Relaxed structures from a DFT study of these cases:
- an O vacancy with added N near the interface of amorphous SiO2 on amorphous InGaZnO4
- an O vacancy near the interface of amorphous SiO2 on amorphous InGaZnO4

They can include metastable forms and reference structures, such as a clean host or a free molecule. Learned potentials proposed many of the starting structures, and made any amorphous part.

A periodic cell (Ga20In20NO149Si35Zn20, charge +2, net moment 1 μB), relaxed in HSE06:
245
Lattice="11 0 0 0 11 0 0 0 26.3236" pbc="T T T"
Si 9.369 10.036 0.045
N 1.685 2.462 0.147
O 4.31 7.526 0.067
O 9.78 0.535 0.243
O 4.389 2.684 0.195
O 6.355 4.448 0.153
O 7.698 9.878 0.209
O 6.886 1.817 0.432
Zn 8.96 2.144 0.596
Zn 0.402 5.938 0.648
O 1.545 7.629 0.57
Ga 6.38 0.086 0.739
O 2.672 10.829 0.85
O 6.87 7.309 0.928
O 9.479 6.072 1.038
In 5.311 6.036 1.08
O 10.041 9.083 1.2
In 8.685 7.663 1.971
Ga 0.823 8.712 2.043
In 1.855 1.189 2.154
O 8.883 3.278 2.157
O 0.817 4.833 2.277
O 5.932 10.732 2.455
O 4.285 5.41 2.683
Zn 4.402 9.493 2.755
Ga 10.485 3.682 2.896
O 2.58 8.536 2.931
Zn 2.561 4.44 3.009
O 0.715 10.377 3.032
O 5.855 2.843 3.125
O 0.263 2.051 3.202
O 10.78 7.55 3.179
O 3.418 0.049 3.486
Zn 7.732 2.498 3.451
O 2.915 2.628 3.495
O 8.028 8.567 3.698
Ga 5.51 4.498 3.831
Zn 7.287 10.317 3.864
O 6.925 5.645 3.959
Zn 3.499 7.128 3.952
In 4.993 1.232 4.073
O 8.449 0.848 4.201
Zn 0.463 5.99 4.172
Ga 2.092 9.998 4.233
O 5.021 8.259 4.288
In 10.524 0.689 4.614
O 10.165 4.506 4.566
O 2.355 5.745 4.611
Zn 6.715 7.406 4.92
In 9.767 8.265 4.886
Ga 2.484 2.193 5.26
O 6.091 10.912 5.296
O 1.603 0.592 5.43
O 7.15 3.14 5.527
O 4.672 4.589 5.462
In 8.237 4.933 5.486
O 2.477 9.02 5.713
O 10.527 9.903 5.718
O 4.188 1.912 5.93
O 8.515 6.951 5.878
O 0.134 6.997 6.045
Zn 4.988 9.347 6.02
O 9.995 1.861 6.303
O 1.762 3.56 6.299
Ga 3.038 4.982 6.277
In 7.843 1.28 6.372
Zn 10.768 3.639 6.4
Ga 1.686 7.696 6.694
Ga 5.518 3.526 6.771
O 6.182 7.971 6.96
O 9.378 4.791 7.307
O 2.849 6.452 7.314
In 1.922 10.552 7.312
O 8.108 10.511 7.398
Ga 9.924 6.617 7.506
O 6.046 1.861 7.622
O 6.561 4.916 7.613
Zn 9.972 9.91 7.622
O 4.132 10.158 7.571
Ga 4.445 0.962 7.718
O 3.893 3.973 7.901
Ga 7.478 8.867 7.915
O 2.68 1.319 8.154
O 9.193 8.161 8.214
O 1.48 8.686 8.263
Zn 10.265 1.69 8.403
O 8.397 2.245 8.439
Zn 5.684 6.627 8.41
O 0.242 0.039 8.479
Ga 2.312 3.063 8.479
Ga 7.871 4.038 8.648
O 0.475 3.285 8.742
O 0.327 6.176 8.736
Ga 6.722 1.511 9.428
In 2.247 6.961 9.427
O 4.288 7.626 9.442
O 6.81 9.134 9.616
O 4.958 0.701 9.673
Ga 10.716 4.72 9.661
In 4.704 9.594 9.791
O 6.538 3.333 9.922
Zn 4.749 4.085 9.881
O 8.888 4.935 9.911
Zn 0.845 9.662 10.073
O 3.054 3.018 10.251
O 6.259 6.15 10.415
O 3.437 5.557 10.567
O 2.795 10.132 10.743
O 7.598 0.736 10.821
O 10.238 10.387 10.876
In 3.071 1.128 11.038
In 8.285 9.727 10.961
O 1.347 7.987 11.093
Ga 7.889 5.844 11.241
O 0.479 4.994 11.312
Ga 4.745 6.714 11.326
O 9.715 2.517 11.437
Zn 2.295 4.273 11.534
O 8.947 7.267 11.694
Ga 10.536 0.92 11.906
In 7.701 2.608 11.879
O 1.231 1.625 12.006
O 4.734 8.502 11.988
O 5.66 2.495 12.319
In 0.102 6.913 12.381
Zn 10.511 3.856 12.62
O 7.564 4.612 12.566
In 2.673 8.909 12.738
O 7.566 9.494 12.873
O 4.545 5.705 13.04
O 3.557 1.132 13.079
O 2.179 6.859 13.366
O 9.889 0.046 13.454
Si 5.079 1.531 13.518
O 2.433 4.17 13.453
Ga 5.742 9.184 13.496
O 5.894 0.13 13.621
Zn 8.498 7.889 13.559
O 10.258 5.498 13.691
O 10.39 8.395 13.714
O 1.347 10.151 13.704
In 5.93 4.216 13.894
Si 3.102 5.621 13.878
Zn 7.865 0.163 13.968
In 1.874 2.073 14.033
O 8.195 2.088 14.032
O 10.822 2.692 14.134
Si 10.832 9.886 14.152
O 6.607 7.715 14.349
O 4.071 9.189 14.453
O 5.096 2.529 14.755
Si 9.444 2.56 14.985
Si 9.741 5.454 15.224
O 8.632 6.652 15.384
O 9.053 4.032 15.535
O 6.35 5.283 15.514
O 3.427 5.637 15.452
Si 6.981 6.717 15.587
O 10.432 10.047 15.727
O 2.014 1.974 16.006
Si 4.06 9.656 16.023
O 9.733 1.575 16.227
O 10.971 5.668 16.223
O 5.412 10.522 16.213
O 7.923 10.795 16.299
O 2.767 10.503 16.425
Si 9.528 0.028 16.63
O 4.406 3.714 17.004
Si 3.595 5.084 16.97
O 6.635 7.399 16.997
O 4.198 8.416 17.022
Si 6.54 0.161 17.145
Si 2.457 0.942 17.13
O 6.304 1.746 17.312
O 2.1 4.859 17.561
Si 0.608 5.464 17.679
Si 5.24 7.478 17.817
Si 4.962 2.494 17.869
O 4.436 6.091 17.92
O 3.786 1.391 17.958
O 1.303 0.735 18.243
O 9.851 10.777 18.175
O 0.686 6.958 18.307
O 10.671 4.51 18.607
O 6.601 10.491 18.608
Si 10.949 0.574 19.075
O 5.734 8.081 19.243
O 5.373 3.067 19.33
O 10.262 1.998 19.399
O 2.738 8.217 19.529
Si 1.417 7.295 19.691
Si 5.978 9.597 19.788
Si 10.517 3.506 19.862
O 1.899 5.884 20.298
O 4.494 10.064 20.264
O 0.224 10.766 20.435
Si 4.903 3.802 20.663
O 5.183 5.399 20.68
O 0.421 8.118 20.665
O 0.839 3.518 20.772
Si 3.479 8.927 20.788
O 3.321 3.655 20.883
O 9.35 3.961 20.905
Si 2.006 4.53 21.14
O 6.897 9.698 21.103
Si 0.736 9.556 21.359
O 4.246 7.775 21.651
O 2.326 9.637 21.669
O 5.639 3.127 21.922
Si 5.133 6.453 21.897
O 6.681 6.796 22.178
Si 9.142 3.791 22.49
Si 6.918 10.233 22.637
O 1.936 5.038 22.677
O 6.255 0.71 22.772
O 8.057 2.647 22.796
O 10.989 9.612 22.777
O 9.04 7.823 22.898
Si 6.501 2.28 22.951
O 8.491 10.415 23.008
O 8.626 5.212 23.111
Si 7.939 6.684 23.143
O 4.482 5.7 23.211
O 10.49 3.397 23.344
Si 9.56 9.281 23.395
O 6.224 9.207 23.651
Si 3.028 5.295 23.806
O 6.024 2.745 24.451
O 3.146 3.842 24.577
O 7.417 6.767 24.703
O 2.586 6.507 24.783
O 3.255 0.996 24.859
Si 10.675 3.736 24.912
O 9.726 9.266 25.001
O 2.849 9.232 25.126
O 0.301 5.121 25.273
Si 3.158 2.508 25.453
In 6.277 8.47 25.506
O 9.177 3.558 25.567
O 0.521 2.544 25.845
Si 2.773 7.746 25.793
Si 3.419 10.621 25.778
Si 5.934 2.925 26.032
In 8.24 5.358 25.96
O 5.034 10.343 26.047

A periodic cell (Ga20In20NO149Si35Zn20, charge +2, net moment 1 μB), relaxed in HSE06:
245
Lattice="11 0 0 0 11 0 0 0 26.3236" pbc="T T T"
O 9.776 0.408 0.009
O 7.573 9.857 0.124
O 7.012 1.744 0.402
O 1.53 7.481 0.614
Ga 6.256 0.109 0.671
N 2.547 2.623 0.657
Zn 0.362 5.839 0.709
In 5.399 5.739 0.861
O 6.898 7.184 0.868
O 2.134 10.543 0.861
Zn 9.182 1.803 0.97
O 3.159 3.731 0.969
O 9.948 9.054 1.181
O 9.494 6.024 1.252
Ga 0.923 8.776 1.995
In 8.659 7.642 2.081
In 2.011 1.163 2.238
O 8.998 3.167 2.196
O 0.864 4.791 2.3
O 6.03 10.765 2.437
O 4.505 5.474 2.655
Zn 4.586 9.466 2.838
Zn 2.736 4.365 2.874
O 2.699 8.534 2.902
Ga 10.585 3.641 2.976
O 0.322 1.974 3.172
O 5.956 2.888 3.157
O 10.884 7.58 3.171
O 0.727 10.3 3.174
O 3.495 0.034 3.4
Zn 7.806 2.511 3.573
O 3.032 2.613 3.651
Ga 5.655 4.566 3.85
Zn 3.641 7.066 3.808
O 8.107 8.605 3.786
Zn 7.345 10.362 3.9
O 7.095 5.678 4.032
In 5.019 1.29 4.08
Zn 0.593 5.995 4.111
Ga 2.211 9.945 4.223
O 8.556 0.843 4.282
O 5.119 8.223 4.306
O 2.486 5.706 4.531
O 10.273 4.499 4.611
In 10.65 0.658 4.68
In 9.924 8.295 4.89
Zn 6.825 7.429 4.997
O 6.066 10.897 5.259
Ga 2.591 2.211 5.391
O 1.745 0.589 5.458
O 4.813 4.621 5.485
O 7.289 3.139 5.558
In 8.35 4.96 5.571
O 2.646 9.041 5.73
O 10.657 9.895 5.827
O 8.678 6.989 5.938
O 4.323 1.951 6.002
O 0.278 6.998 6.039
Zn 5.013 9.333 6.032
Ga 3.152 5.03 6.214
O 10.151 1.873 6.349
In 7.998 1.316 6.445
O 1.887 3.608 6.388
Zn 10.886 3.671 6.446
Ga 1.819 7.716 6.685
Ga 5.609 3.521 6.804
O 6.266 7.965 6.971
O 2.973 6.46 7.301
In 2.011 10.566 7.337
O 9.508 4.812 7.364
O 8.19 10.507 7.401
Ga 10.033 6.666 7.502
O 6.694 4.91 7.62
O 4.223 10.166 7.621
O 6.177 1.844 7.661
Zn 10.056 9.918 7.704
Ga 4.552 0.969 7.755
Ga 7.562 8.864 7.928
O 4.045 3.992 7.953
O 2.774 1.354 8.147
O 9.276 8.174 8.285
O 1.58 8.692 8.26
Zn 5.75 6.621 8.418
O 0.35 0.048 8.539
Zn 10.404 1.716 8.462
O 8.527 2.249 8.477
Ga 2.433 3.108 8.49
Ga 7.971 4.031 8.689
O 0.589 3.312 8.784
O 0.42 6.21 8.75
In 2.323 6.976 9.432
Ga 6.814 1.489 9.466
O 4.36 7.632 9.46
O 6.869 9.129 9.621
O 5.032 0.713 9.708
Ga 10.793 4.752 9.658
In 4.771 9.603 9.807
Zn 4.849 4.096 9.908
O 6.641 3.317 9.954
O 8.966 4.945 9.954
Zn 0.926 9.677 10.096
O 3.145 3.029 10.279
O 6.292 6.115 10.423
O 3.482 5.572 10.582
O 2.865 10.141 10.77
O 7.676 0.707 10.861
O 10.293 10.358 10.892
In 8.351 9.661 10.983
In 3.136 1.139 11.056
O 1.409 7.998 11.11
O 0.543 5.007 11.322
Ga 7.933 5.851 11.255
Ga 4.789 6.72 11.339
O 9.764 2.506 11.441
Zn 2.357 4.282 11.541
O 8.954 7.313 11.682
Ga 10.575 0.903 11.9
In 7.751 2.62 11.892
O 1.274 1.607 12.011
O 4.777 8.496 12.021
O 5.711 2.483 12.344
In 0.148 6.918 12.376
Zn 10.578 3.841 12.604
O 7.585 4.626 12.58
In 2.709 8.911 12.761
O 7.589 9.49 12.893
O 3.6 1.137 13.105
O 4.578 5.702 13.056
O 2.208 6.854 13.393
O 9.924 0.045 13.457
O 2.463 4.164 13.464
Ga 5.77 9.185 13.533
Si 5.121 1.535 13.55
O 10.212 5.498 13.621
Zn 8.523 7.888 13.579
O 5.924 0.127 13.671
O 10.418 8.385 13.71
O 1.372 10.14 13.744
Zn 7.9 0.178 13.917
In 5.966 4.224 13.911
Si 3.133 5.613 13.891
In 1.905 2.06 14.039
O 8.233 2.096 14.034
O 10.863 2.696 14.144
Si 10.849 9.876 14.164
O 6.637 7.719 14.388
O 4.087 9.192 14.482
O 5.139 2.54 14.782
Si 9.483 2.555 14.99
Si 9.769 5.454 15.176
O 8.666 6.647 15.402
O 9.109 4.032 15.546
O 6.384 5.28 15.545
O 3.472 5.611 15.464
Si 7.015 6.715 15.619
O 10.392 10.015 15.728
O 2.04 1.942 16.013
O 0.074 5.697 16.073
Si 4.053 9.638 16.058
O 9.739 1.544 16.217
O 5.384 10.528 16.268
O 7.895 10.783 16.373
O 2.745 10.456 16.483
Si 9.505 0.004 16.639
Si 3.619 5.072 16.987
O 6.669 7.396 17.035
O 4.212 8.376 17.031
O 4.377 3.674 17.055
Si 6.516 0.141 17.214
Si 2.444 0.915 17.154
O 6.289 1.727 17.404
O 2.117 4.943 17.584
Si 0.615 5.524 17.57
Si 5.26 7.449 17.831
Si 4.932 2.462 17.932
O 4.489 6.049 17.939
O 3.764 1.35 18.003
O 0.583 7.012 18.212
O 9.851 10.753 18.182
O 1.271 0.763 18.259
O 10.641 4.542 18.413
O 6.529 10.452 18.676
Si 10.889 0.649 19.051
O 10.14 2.066 19.237
O 5.685 8.027 19.285
O 5.299 3.03 19.413
O 2.586 8.226 19.501
Si 1.203 7.396 19.635
Si 10.382 3.583 19.672
Si 5.893 9.54 19.838
O 4.399 9.987 20.307
O 1.525 6.019 20.404
O 0.193 8.324 20.491
O 0.129 10.976 20.494
O 3.078 3.821 20.599
O 9.152 4.138 20.581
O 0.609 3.572 20.71
Si 4.675 3.788 20.668
O 5.119 5.341 20.785
Si 3.312 8.9 20.786
Si 1.765 4.594 21.082
O 6.795 9.606 21.168
Si 0.574 9.672 21.316
O 2.163 9.655 21.64
O 3.958 7.687 21.663
O 5.085 3.019 22.033
Si 4.917 6.431 21.951
Si 8.8 3.869 22.118
O 7.696 2.71 22.173
O 6.399 6.971 22.236
O 6.064 0.67 22.635
O 1.796 4.902 22.674
O 8.894 7.83 22.719
O 10.811 9.656 22.731
Si 6.737 10.202 22.677
Si 6.275 2.241 22.756
O 8.277 5.228 22.832
Si 7.755 6.739 23.017
O 10.038 3.413 23.082
O 8.297 10.391 23.116
O 4.304 5.645 23.269
Si 9.403 9.245 23.349
Si 2.88 5.109 23.83
O 5.974 9.29 23.75
O 6.274 2.648 24.342
O 2.987 3.635 24.549
O 7.408 6.835 24.619
Si 10.285 3.491 24.661
O 2.344 6.262 24.863
O 2.737 0.879 24.993
O 9.586 9.063 24.953
O 0.579 2.584 25.065
O 2.77 9.053 25.16
Si 2.203 2.403 25.256
O 10.427 4.971 25.316
O 8.805 3.023 25.379
In 6.171 8.399 25.526
Si 7.15 2.921 25.633
Si 2.722 7.548 25.79
In 8.476 5.667 25.903
Si 3.083 10.508 25.874
O 4.311 7.272 26.238
O 4.711 10.422 26.234
O 6.771 4.398 26.256
Si 9.263 9.914 26.294

A periodic cell (Ga20In20NO149Si35Zn20, charge +1), relaxed in HSE06:
245
Lattice="11 0 0 0 11 0 0 0 26.3236" pbc="T T T"
Si 9.338 10.059 0.043
O 6.333 4.446 0.091
O 7.652 9.966 0.136
O 9.829 0.534 0.24
O 6.861 1.832 0.406
O 1.49 7.587 0.522
Zn 8.909 2.079 0.626
O 4.457 2.441 0.607
Zn 0.278 5.941 0.614
Ga 6.295 0.129 0.723
N 3.022 2.761 0.723
O 2.323 10.669 0.805
In 5.351 6.035 1.013
O 9.336 6.027 1.058
O 6.662 7.568 1.069
O 9.981 9.076 1.194
In 8.594 7.672 1.918
Ga 0.868 8.722 1.99
In 2.098 1.172 2.18
O 8.97 3.215 2.179
O 0.894 4.779 2.171
Zn 2.738 4.082 2.257
O 6.009 10.735 2.463
O 4.283 5.361 2.61
Zn 4.563 9.413 2.777
Ga 10.596 3.606 2.867
O 2.69 8.506 2.855
O 0.412 1.987 3.126
O 10.886 7.48 3.103
O 0.739 10.275 3.104
O 5.934 2.83 3.168
O 3.502 0.001 3.409
Zn 7.801 2.496 3.491
O 3.054 2.647 3.582
O 8.108 8.565 3.698
Ga 5.51 4.49 3.807
Zn 3.582 7.046 3.831
O 6.952 5.618 3.926
Zn 7.375 10.318 3.865
Zn 0.655 5.915 4.023
In 5.039 1.22 4.082
O 8.537 0.841 4.226
Ga 2.195 9.92 4.182
O 5.095 8.198 4.282
O 10.293 4.477 4.518
In 10.634 0.643 4.578
O 2.391 5.989 4.83
In 9.897 8.206 4.808
Zn 6.798 7.39 4.904
Ga 2.554 2.209 5.294
O 6.133 10.873 5.277
O 1.706 0.576 5.408
In 8.341 4.929 5.407
O 4.736 4.575 5.466
O 7.258 3.137 5.557
O 2.591 9.015 5.701
O 10.551 9.872 5.703
O 8.58 6.936 5.824
O 4.261 1.889 5.961
Zn 5.032 9.312 6.009
O 0.183 6.997 6.059
O 10.113 1.845 6.28
Ga 3.118 4.995 6.28
In 7.952 1.27 6.377
O 1.841 3.566 6.352
Zn 10.839 3.644 6.374
Ga 1.823 7.596 6.588
Ga 5.599 3.511 6.768
O 6.232 7.953 6.964
O 9.434 4.783 7.278
In 1.987 10.508 7.278
O 2.959 6.417 7.403
O 8.165 10.513 7.437
Ga 9.995 6.614 7.49
O 6.13 1.831 7.618
O 6.603 4.905 7.638
Zn 10.032 9.854 7.588
O 4.21 10.145 7.583
Ga 4.504 0.957 7.716
O 3.988 3.926 7.919
Ga 7.525 8.857 7.908
O 2.728 1.287 8.166
O 9.225 8.132 8.218
O 1.547 8.637 8.193
Zn 10.358 1.664 8.367
O 8.487 2.236 8.43
Zn 5.706 6.617 8.4
Ga 2.375 3.047 8.461
O 0.302 10.991 8.462
Ga 7.946 4.029 8.616
O 0.366 6.156 8.748
O 0.537 3.257 8.767
Ga 6.798 1.49 9.408
In 2.283 6.966 9.408
O 4.34 7.631 9.478
O 6.849 9.121 9.612
O 5.013 0.705 9.68
Ga 10.766 4.697 9.661
In 4.747 9.603 9.765
O 6.614 3.31 9.922
Zn 4.813 4.079 9.857
O 8.935 4.918 9.911
Zn 0.891 9.655 10.02
O 3.103 3.017 10.253
O 6.282 6.124 10.42
O 3.472 5.559 10.568
O 2.836 10.127 10.743
O 7.651 0.725 10.826
In 8.33 9.704 10.939
O 10.284 10.366 10.869
In 3.114 1.125 11.019
O 1.373 7.994 11.084
Ga 7.922 5.836 11.221
O 0.516 4.987 11.321
Ga 4.77 6.722 11.315
O 9.752 2.512 11.444
Zn 2.342 4.278 11.524
O 8.967 7.27 11.681
In 7.73 2.63 11.843
Ga 10.568 0.907 11.882
O 1.265 1.603 12.003
O 4.754 8.496 12.019
O 5.701 2.502 12.334
In 0.123 6.912 12.361
Zn 10.55 3.849 12.619
O 7.594 4.622 12.567
In 2.691 8.912 12.724
O 7.577 9.49 12.849
O 3.593 1.138 13.072
O 4.562 5.711 13.06
O 9.918 0.043 13.441
O 2.191 6.861 13.373
Si 5.108 1.539 13.528
O 2.452 4.17 13.451
Zn 8.507 7.889 13.546
Ga 5.754 9.193 13.508
O 5.92 0.135 13.641
O 10.254 5.501 13.67
O 10.4 8.387 13.707
O 1.366 10.133 13.731
Zn 7.897 0.178 13.876
In 5.954 4.223 13.883
Si 3.114 5.621 13.885
In 1.903 2.071 14.016
O 8.223 2.09 14.017
O 10.853 2.695 14.143
Si 10.843 9.876 14.151
O 6.635 7.745 14.38
O 4.078 9.214 14.472
O 5.115 2.541 14.764
Si 9.466 2.554 14.976
Si 9.751 5.451 15.205
O 8.646 6.645 15.397
O 9.073 4.027 15.531
O 6.354 5.295 15.511
O 3.41 5.631 15.471
Si 6.996 6.723 15.601
O 10.408 10.033 15.721
O 2.067 1.99 15.991
Si 4.059 9.676 16.04
O 9.741 1.562 16.216
O 0.002 5.667 16.181
O 5.398 10.559 16.24
O 7.914 10.793 16.359
O 2.76 10.508 16.472
Si 9.522 0.021 16.634
O 4.393 3.726 17.045
Si 3.581 5.096 16.994
O 6.646 7.389 17.023
O 4.212 8.428 17.031
Si 2.466 0.971 17.14
Si 6.532 0.178 17.178
O 6.308 1.767 17.348
O 2.087 4.903 17.611
Si 0.584 5.494 17.661
Si 5.245 7.484 17.829
Si 4.965 2.509 17.905
O 4.432 6.103 17.939
O 3.79 1.403 17.988
O 1.286 0.831 18.238
O 9.88 10.782 18.177
O 0.623 6.992 18.278
O 10.607 4.564 18.571
O 6.553 10.509 18.646
Si 10.925 0.662 19.058
O 10.165 2.061 19.325
O 5.717 8.084 19.264
O 5.382 3.073 19.373
O 2.656 8.206 19.533
Si 1.278 7.369 19.687
Si 10.394 3.564 19.821
Si 5.923 9.604 19.815
O 4.422 10.046 20.263
O 1.627 5.996 20.447
O 0.219 10.937 20.462
O 3.18 3.8 20.588
O 0.271 8.29 20.551
Si 4.782 3.818 20.652
O 0.694 3.558 20.762
O 9.176 4.021 20.812
O 5.189 5.385 20.756
Si 3.397 8.919 20.788
Si 1.875 4.562 21.11
O 6.819 9.718 21.143
Si 0.655 9.662 21.333
O 4.149 7.76 21.65
O 2.245 9.644 21.659
Si 5.071 6.472 21.939
O 5.245 3.061 21.997
O 6.589 6.894 22.246
Si 8.94 3.855 22.399
O 7.764 2.802 22.698
O 1.954 4.854 22.697
O 10.895 9.688 22.741
Si 6.828 10.267 22.674
O 6.138 0.727 22.782
O 8.962 7.88 22.906
Si 6.254 2.31 22.982
O 8.398 10.465 23.049
O 8.494 5.27 23.101
O 10.301 3.434 23.18
Si 7.851 6.765 23.201
O 4.437 5.727 23.256
Si 9.49 9.338 23.403
O 6.136 9.243 23.691
Si 3.009 5.233 23.835
O 5.822 2.7 24.507
O 3.215 3.844 24.676
O 2.416 6.454 24.73
Si 10.621 3.661 24.753
O 7.411 6.801 24.79
O 2.976 1.044 24.971
O 9.709 9.293 24.995
O 2.789 9.204 25.079
O 10.783 5.199 25.203
O 0.878 2.738 25.253
Si 2.487 2.562 25.385
O 9.176 3.31 25.484
In 6.172 8.522 25.547
Si 2.703 7.704 25.724
In 8.435 5.237 25.757
Si 3.221 10.625 25.8
Si 5.814 2.919 26.092
O 4.85 10.395 26.131
O 4.251 7.429 26.254

A periodic cell (Ga20In20NO149Si35Zn20, net moment 1 μB), relaxed in HSE06:
245
Lattice="11 0 0 0 11 0 0 0 26.3236" pbc="T T T"
O 4.687 10.28 0.043
O 7.624 10.067 0.116
Si 9.289 10.063 0.113
O 6.676 1.868 0.362
O 4.572 3.694 0.548
O 1.606 7.384 0.535
O 9.856 0.533 0.558
Zn 8.72 2.14 0.584
Zn 0.417 5.746 0.609
Ga 6.199 0.141 0.724
N 1.98 2.342 0.686
O 1.978 10.271 0.71
In 5.37 5.77 0.955
O 9.513 6.003 1.012
O 6.663 7.443 1.086
O 9.919 9.002 1.147
In 0.788 0.758 1.572
In 8.604 7.557 1.906
Zn 2.875 3.56 1.994
Ga 1.092 8.592 1.97
O 9.023 3.193 2.153
O 1.012 4.663 2.182
O 6.121 10.779 2.48
O 4.366 5.479 2.703
Zn 4.669 9.451 2.847
Ga 10.634 3.604 2.891
O 2.785 8.516 2.861
O 0.022 7.43 3.074
O 0.687 10.194 3.06
O 0.363 1.953 3.228
O 6.041 2.866 3.173
O 3.616 10.995 3.399
Zn 7.869 2.507 3.525
O 3.351 2.854 3.683
O 8.193 8.546 3.667
Ga 5.499 4.501 3.823
Zn 3.706 7.029 3.776
Zn 0.834 5.85 3.925
Zn 7.455 10.315 3.871
In 5.047 1.284 4.05
O 7.016 5.593 3.965
Ga 2.252 10.055 4.109
O 8.591 0.856 4.255
O 5.182 8.238 4.336
O 10.355 4.499 4.522
In 10.648 0.676 4.735
In 10.003 8.171 4.755
O 2.441 6.156 4.938
Zn 6.866 7.382 4.893
Ga 2.61 2.258 5.213
O 6.223 10.946 5.286
O 1.736 0.636 5.385
In 8.392 4.94 5.428
O 4.816 4.647 5.529
O 7.3 3.147 5.619
O 2.554 9.1 5.653
O 10.542 9.86 5.712
O 8.642 6.96 5.833
O 4.289 1.902 5.993
Zn 5.122 9.366 5.999
O 0.22 7.03 6.096
O 1.888 3.589 6.338
Ga 3.176 5.013 6.3
In 7.912 1.241 6.385
O 10.103 1.898 6.353
Zn 10.89 3.68 6.403
Ga 1.923 7.578 6.482
Ga 5.643 3.519 6.782
O 6.271 7.962 6.986
In 2.022 10.507 7.245
O 9.466 4.801 7.309
O 3.029 6.438 7.431
Ga 10.037 6.644 7.494
O 8.2 10.524 7.495
Zn 10.067 9.828 7.599
O 4.264 10.158 7.573
Ga 4.521 0.979 7.706
O 6.154 1.84 7.662
O 6.622 4.909 7.699
O 4.014 3.921 7.943
Ga 7.56 8.856 7.925
O 2.751 1.267 8.214
O 1.607 8.642 8.173
O 9.251 8.134 8.275
Zn 10.367 1.659 8.381
Zn 5.714 6.628 8.391
O 0.335 10.993 8.441
O 8.502 2.232 8.496
Ga 2.403 3.04 8.459
Ga 7.974 4.027 8.639
O 0.566 3.262 8.767
O 0.387 6.167 8.775
Ga 6.83 1.486 9.443
In 2.306 6.986 9.384
O 4.372 7.644 9.507
O 6.865 9.124 9.624
O 5.041 0.709 9.709
Ga 10.791 4.699 9.663
In 4.767 9.619 9.736
Zn 4.838 4.097 9.85
O 6.633 3.309 9.964
O 8.961 4.901 9.951
Zn 0.936 9.651 9.977
O 3.126 3.027 10.266
O 6.3 6.13 10.443
O 3.491 5.577 10.575
O 2.865 10.125 10.754
O 10.316 10.354 10.846
O 7.675 0.72 10.884
In 8.367 9.68 10.919
In 3.155 1.126 11
O 1.396 8 11.089
Ga 7.938 5.847 11.231
O 0.541 4.981 11.33
Ga 4.785 6.74 11.318
O 9.782 2.509 11.453
Zn 2.375 4.296 11.527
O 8.984 7.285 11.677
In 7.759 2.674 11.833
Ga 10.595 0.895 11.852
O 1.292 1.582 11.995
O 4.757 8.489 12.069
In 0.14 6.91 12.344
O 5.743 2.508 12.377
Zn 10.59 3.836 12.623
O 7.608 4.648 12.594
In 2.701 8.917 12.724
O 7.576 9.478 12.825
O 3.626 1.141 13.068
O 4.575 5.713 13.08
O 9.942 0.036 13.414
O 2.2 6.864 13.39
O 2.464 4.177 13.462
Zn 8.518 7.896 13.544
Ga 5.763 9.195 13.536
Si 5.132 1.542 13.555
O 10.241 5.497 13.644
O 5.938 0.133 13.679
Zn 7.918 0.208 13.718
O 10.411 8.378 13.699
O 1.379 10.121 13.766
In 5.963 4.229 13.898
Si 3.127 5.628 13.898
In 1.928 2.064 13.992
O 8.247 2.094 14.014
Si 10.845 9.867 14.148
O 10.88 2.683 14.158
O 6.672 7.77 14.422
O 4.097 9.218 14.524
O 5.127 2.544 14.793
Si 9.487 2.538 14.981
Si 9.768 5.444 15.185
O 8.668 6.633 15.422
O 9.111 4.016 15.543
O 6.364 5.309 15.53
O 3.428 5.647 15.487
Si 7.022 6.73 15.631
O 10.358 10.009 15.705
O 2.132 1.999 15.962
O 0.055 5.684 16.115
Si 4.073 9.687 16.086
O 9.732 1.53 16.216
O 5.39 10.595 16.301
O 2.759 10.504 16.518
O 7.902 10.764 16.512
Si 9.509 10.994 16.657
Si 3.6 5.125 17.012
Si 2.487 0.994 17.132
O 4.389 3.742 17.072
O 6.676 7.393 17.06
O 4.243 8.452 17.099
Si 6.514 0.189 17.269
O 6.319 1.787 17.416
O 2.101 4.978 17.632
Si 0.581 5.518 17.614
Si 4.962 2.527 17.936
Si 5.281 7.494 17.873
O 3.796 1.413 18.007
O 4.47 6.11 17.966
O 1.285 0.933 18.208
O 9.954 10.74 18.179
O 0.533 7.002 18.267
O 10.596 4.541 18.457
O 6.452 10.544 18.755
Si 10.939 0.705 19.029
O 10.084 2.058 19.252
O 5.742 8.074 19.325
O 5.337 3.091 19.416
O 2.569 8.095 19.595
Si 10.334 3.569 19.716
Si 1.115 7.391 19.704
Si 5.85 9.596 19.904
O 4.32 9.938 20.328
O 3.112 4.07 20.418
O 0.302 0.051 20.452
O 0.136 8.419 20.473
O 9.083 4.088 20.627
O 1.282 6.043 20.566
O 0.639 3.52 20.659
Si 4.685 3.854 20.656
O 5.299 5.342 20.877
Si 3.31 8.801 20.854
Si 1.744 4.592 21.064
Si 0.602 9.732 21.31
O 6.692 9.758 21.265
O 4.026 7.628 21.727
O 2.163 9.556 21.708
O 4.898 2.988 22.006
Si 5.005 6.391 22.068
Si 8.767 3.975 22.204
O 7.472 3.064 22.483
O 6.441 6.98 22.471
O 1.878 4.712 22.662
O 10.811 9.836 22.691
Si 6.734 10.37 22.777
O 6.048 0.832 22.854
O 8.527 5.434 22.903
O 8.878 8.069 22.879
Si 6.062 2.43 22.967
O 10.076 3.411 22.962
O 8.316 10.633 23.066
Si 7.852 6.878 23.208
O 4.343 5.528 23.301
Si 9.421 9.517 23.393
Si 2.905 4.997 23.853
O 6.101 9.387 23.869
O 5.743 2.881 24.493
Si 10.486 3.417 24.524
O 0.657 2.312 24.719
O 2.944 3.584 24.675
O 2.351 6.233 24.748
O 7.605 6.874 24.819
O 2.846 8.978 25.033
O 9.726 9.554 24.973
O 2.903 0.818 25.071
O 10.821 4.88 25.168
Si 2.18 2.281 25.285
O 9.078 3.111 25.304
In 6.186 8.409 25.617
In 8.658 5.227 25.681
Si 2.773 7.481 25.693
Si 3.1 10.375 25.865
Si 5.881 3.19 26.073
O 4.336 7.207 26.128
O 6.815 4.522 26.315
